Relaxed structures: I-4 Ni3P(110) on Fm-3m Cu(111)

1 cell of Ni3P(110) on 5 of Cu(111), with [001] along [1-21]; the film is strained by +1.3% and +0.9% in the plane and −0.8% along its normal. The learned potential PET-MAD placed the film on the substrate, for up to three pairs of terminations. DFT then relaxed up to 6 Å on each side of the interface, with the rest of the substrate held and the rest of the film rigid, and the same atoms of each slab alone.

The strained slab of I-4 Ni3P(110) alone (24 Ni and 8 P atoms), relaxed in r2SCAN+rVV10:
32
Lattice="0 4.3716 0 -6.3098 -2.1858 0 0 0 24" pbc="T T F"
Ni -3.718 -0.293 6.707
Ni -1.275 0.717 6.675
P -1.927 2.914 6.819
Ni -6.05 0.792 6.93
P -5.476 -1.411 7.197
Ni -3.644 1.81 7.677
Ni -1.073 1.935 8.704
Ni -2.334 -0.226 8.769
Ni -4.755 -0.244 9.04
Ni -6.011 1.95 9.155
Ni -3.37 1.866 10.075
P -1.486 3.079 10.423
P -5.074 -1.44 10.91
Ni -1.069 0.885 10.977
Ni -3.252 -0.263 11.334
Ni -5.655 0.716 11.312
Ni -1.442 2.896 12.633
Ni -3.873 1.937 12.695
Ni -6.053 -1.283 13.008
P -2.047 0.744 13.045
P -5.657 0.915 13.569
Ni -3.762 -0.305 13.897
Ni -1.108 -0.246 14.802
Ni -2.336 1.932 14.928
Ni -4.754 1.951 15.212
Ni -6.025 -0.262 15.281
Ni -3.456 -0.377 16.29
P -1.616 0.777 16.763
Ni -1.07 2.976 17.057
P -5.183 0.714 17.151
Ni -5.816 -1.491 17.313
Ni -3.388 1.879 17.277
